Relaxed surfaces of YbO6Ti8 (P2/m)

Miller indices refer to the conventional cell with roughly a = 5.1 Å, b = 3.0 Å, c = 12.7 Å, beta = 98.0°. A slab's termination, or an adsorbate's site, needn't be the most stable one. Unless it was free, the lattice is the bulk crystal's, which may come from another functional.

A (001) slab (12 O, 16 Ti and 2 Yb atoms, net moment 0.4 μB), relaxed in r2SCAN:
30
Lattice="5.1022 0 0 0 5.9888 0 0 0 27.7761" pbc="T T F"
Yb 5.041 0 7.804
O 1.557 0 9.242
O 4.205 1.431 9.201
O 4.205 4.558 9.201
O 1.598 2.994 9.354
Ti 3.334 2.994 10.15
Ti 3.287 0 10.38
Ti 0.793 1.528 10.373
Ti 0.793 4.461 10.373
Ti 5.05 0 12.625
Ti 2.498 1.509 12.588
Ti 5.025 2.994 12.613
Ti 2.498 4.48 12.588
O 1.662 0 13.892
O 4.198 1.497 13.888
O 1.631 2.994 13.884
O 4.198 4.492 13.888
Ti 3.371 0 15.163
Ti 0.795 1.486 15.189
Ti 3.346 2.994 15.152
Ti 0.795 4.503 15.189
Ti 2.501 1.466 17.403
Ti 0.006 2.994 17.396
Ti 2.501 4.522 17.403
Ti 5.062 0 17.626
O 1.696 0 18.422
O 1.737 2.994 18.534
O 4.19 1.564 18.575
O 4.19 4.425 18.575
Yb 3.354 2.994 19.972

A (001) slab (6 O, 8 Ti and 1 Yb atoms, net moment 0.3 μB), relaxed in r2SCAN with the first 6 atoms held:
15
Lattice="2.9944 0 0 0 5.1022 0 0 0 26.2616" pbc="T T F"
Ti 1.497 2.5 12.584
Ti 0 5.042 12.612
O 0 1.647 13.888
O 1.497 4.198 13.888
Ti 1.497 0.793 15.192
Ti 0 3.354 15.164
Yb 0 0.036 7.696
O 1.497 4.223 9.094
O 0 1.59 9.226
Ti 0 3.309 10.302
Ti 1.497 0.803 10.394
Ti 1.497 2.514 17.554
Ti 0 5.067 17.587
O 0 1.684 18.406
O 1.497 4.222 18.419

A (11-3) slab (30 O, 40 Ti and 5 Yb atoms, net moment 0.4 μB), relaxed in r2SCAN:
75
Lattice="5.916 0 0 -0.1908 14.2769 0 0 0 24.6796" pbc="T T F"
O 1.317 1.968 7.5
Yb -0.016 14.235 7.602
O 2.824 7.079 7.697
Ti 2.846 11.13 7.731
O 1.302 12.339 7.714
O 4.394 12.326 7.707
Ti 4.296 5.633 7.791
O 5.774 7.077 7.754
Ti -0.118 10.97 7.756
O 4.421 1.786 7.857
Ti 1.341 5.643 7.855
Ti 2.832 2.944 8.104
Ti 5.831 3.178 8.065
Ti 1.341 8.512 8.079
Ti 4.292 8.527 8.064
Ti 4.289 12.296 9.9
Ti 1.357 12.372 9.9
O -0.157 13.773 9.877
O 5.769 3.059 9.978
Ti 5.776 6.834 10.002
Ti 2.799 6.859 9.972
Yb 4.472 1.179 10.064
O 2.882 2.921 10.074
O 1.321 8.389 10.132
O 4.291 8.383 10.127
O 2.851 13.679 10.093
Ti 2.802 9.948 10.211
Ti 5.767 9.935 10.229
Ti 1.331 4.422 10.298
Ti 4.311 4.506 10.273
Ti 2.773 13.516 12.148
Ti -0.149 13.596 12.141
Ti 4.275 8.043 12.237
Ti 1.309 8.053 12.236
O 4.416 0.745 12.297
Yb 2.885 2.472 12.34
O 4.247 4.296 12.281
O 2.789 9.61 12.34
O 5.747 9.61 12.34
O 1.522 0.647 12.398
O 1.353 4.199 12.382
Ti 1.304 11.177 12.443
Ti 4.27 11.167 12.443
Ti 5.727 5.624 12.538
Ti 2.806 5.704 12.531
Ti 1.459 0.438 14.407
Ti 4.438 0.522 14.382
Ti 2.777 9.272 14.468
Ti 5.728 9.285 14.451
O 4.257 10.832 14.548
O 2.887 2.022 14.605
Yb 1.297 3.764 14.616
O 2.728 5.542 14.587
O 1.288 10.837 14.552
O 0.001 1.884 14.702
Ti 2.78 12.361 14.708
Ti 5.719 12.386 14.678
O 5.736 5.448 14.802
Ti 4.221 6.848 14.78
Ti 1.29 6.924 14.78
Ti 5.854 1.765 16.615
Ti 2.938 1.999 16.576
Ti 1.287 10.693 16.616
Ti 4.238 10.709 16.601
O 1.348 3.158 16.822
Ti 4.238 13.578 16.825
Ti 2.732 8.091 16.949
Ti 5.697 8.25 16.924
O 5.721 12.143 16.926
Ti 1.283 13.588 16.888
O 1.185 6.894 16.973
O 4.277 6.881 16.966
O 2.755 12.141 16.982
Yb 5.594 4.986 17.077
O 4.453 2.975 17.179

A (101) slab (18 O, 24 Ti and 3 Yb atoms, net moment 0.4 μB), relaxed in r2SCAN with the first 15 atoms held:
45
Lattice="2.9944 0 0 0 14.3149 0 0 0 26.8884" pbc="T T F"
Ti 1.497 9.814 12.088
Ti 0 4.401 12.163
O 0 11.159 12.23
O 0 0.693 12.342
O 1.497 5.926 12.286
Ti 0 7.45 12.409
Ti 1.497 2.038 12.484
Ti 0 11.097 14.24
Ti 1.497 5.603 14.402
Yb 0 0 14.52
O 0 7.157 14.52
O 1.497 12.564 14.482
O 1.497 1.751 14.559
Ti 1.497 8.712 14.638
Ti 0 3.218 14.8
O 1.497 3.398 7.706
Ti 1.497 7.327 7.685
O 0 8.453 7.735
Ti 0 1.988 7.808
O 0 12.689 7.848
Ti 0 4.802 8.038
Ti 1.497 13.786 8.067
Ti 0 8.636 9.791
Ti 1.497 3.165 9.944
O 1.497 10.083 9.982
Yb 0 11.829 10.049
O 0 4.7 10.076
O 1.497 13.607 10.058
Ti 1.497 6.256 10.182
Ti 0 0.782 10.338
Ti 1.497 12.236 16.541
Ti 0 6.847 16.626
O 0 13.661 16.714
O 0 3.129 16.834
O 1.497 8.378 16.751
Ti 1.497 4.493 16.934
Ti 0 9.903 16.876
Ti 0 13.697 18.608
Ti 1.497 8.204 18.804
Yb 0 2.447 18.906
O 1.497 0.709 19.032
Ti 1.497 11.144 19.016
O 1.497 4.265 19.131
Ti 0 5.708 19.13
O 0 9.684 19.109

A (102) slab (36 O, 48 Ti and 6 Yb atoms, net moment 1.3 μB), relaxed in r2SCAN:
90
Lattice="5.9888 0 0 0 17.363 0 0 0 26.2915" pbc="T T F"
O 0 2.911 7.656
Ti 1.483 1.772 7.982
Ti 4.506 1.772 7.982
O 0 10.018 8.095
O 2.994 10.018 8.093
Ti 1.498 8.907 8.345
Ti 4.491 8.907 8.345
O 1.497 15.5 9.014
O 4.491 15.5 9.014
Ti 0 16.907 9.074
Ti 2.994 16.865 9.07
Ti 0 6.56 9.326
Ti 2.994 6.57 9.331
O 1.512 5.129 9.368
O 4.477 5.129 9.368
Ti 0 3.671 9.566
Yb 0 13.893 9.591
Yb 2.994 13.887 9.607
Ti 2.994 3.682 9.691
O 1.497 12.153 9.85
O 4.492 12.153 9.85
Ti 0 10.705 10.05
Ti 2.994 10.704 10.049
Ti 1.51 1.491 10.629
Ti 4.479 1.491 10.629
O 0 0.072 10.877
O 2.994 0.06 10.88
Ti 1.496 8.475 11.026
Ti 4.493 8.475 11.026
O 0 6.929 11.324
O 2.994 6.932 11.322
Ti 1.488 5.376 11.555
Ti 4.501 5.376 11.555
O 0 13.767 11.768
O 2.994 13.767 11.781
Ti 1.497 12.393 11.988
Ti 4.492 12.393 11.988
Ti 0 3.176 12.537
Ti 2.994 3.168 12.554
O 1.497 1.701 12.708
O 4.492 1.701 12.708
Ti 0 10.196 12.872
Ti 2.994 10.192 12.868
Yb 0 0.007 13.148
O 1.497 8.681 13.146
O 4.492 8.681 13.146
Yb 2.994 17.356 13.144
Ti 0 7.171 13.423
Ti 2.994 7.167 13.42
O 1.498 15.662 13.583
O 4.491 15.662 13.583
Ti 0 14.195 13.737
Ti 2.994 14.187 13.755
Ti 1.497 4.97 14.304
Ti 4.492 4.97 14.304
O 0 3.596 14.51
O 2.994 3.596 14.523
Ti 1.506 11.987 14.737
Ti 4.482 11.987 14.737
O 0 10.431 14.969
O 2.994 10.433 14.968
Ti 1.498 8.888 15.266
Ti 4.491 8.888 15.266
O 0 17.303 15.411
O 2.994 17.291 15.414
Ti 1.484 15.872 15.662
Ti 4.505 15.872 15.662
Ti 0 6.659 16.242
Ti 2.994 6.658 16.242
O 1.497 5.21 16.442
O 4.492 5.21 16.442
Ti 0 13.681 16.601
Yb 0 3.476 16.685
Yb 2.994 3.47 16.7
Ti 2.994 13.692 16.726
O 1.482 12.234 16.923
O 4.506 12.234 16.923
Ti 0 10.793 16.96
Ti 2.994 10.803 16.965
Ti 0 0.498 17.222
Ti 2.994 0.456 17.218
O 1.497 1.863 17.277
O 4.492 1.863 17.277
Ti 1.496 8.456 17.946
Ti 4.492 8.456 17.946
O 0 7.345 18.199
O 2.994 7.345 18.196
Ti 1.512 15.591 18.309
Ti 4.477 15.591 18.309
O 2.994 14.452 18.636
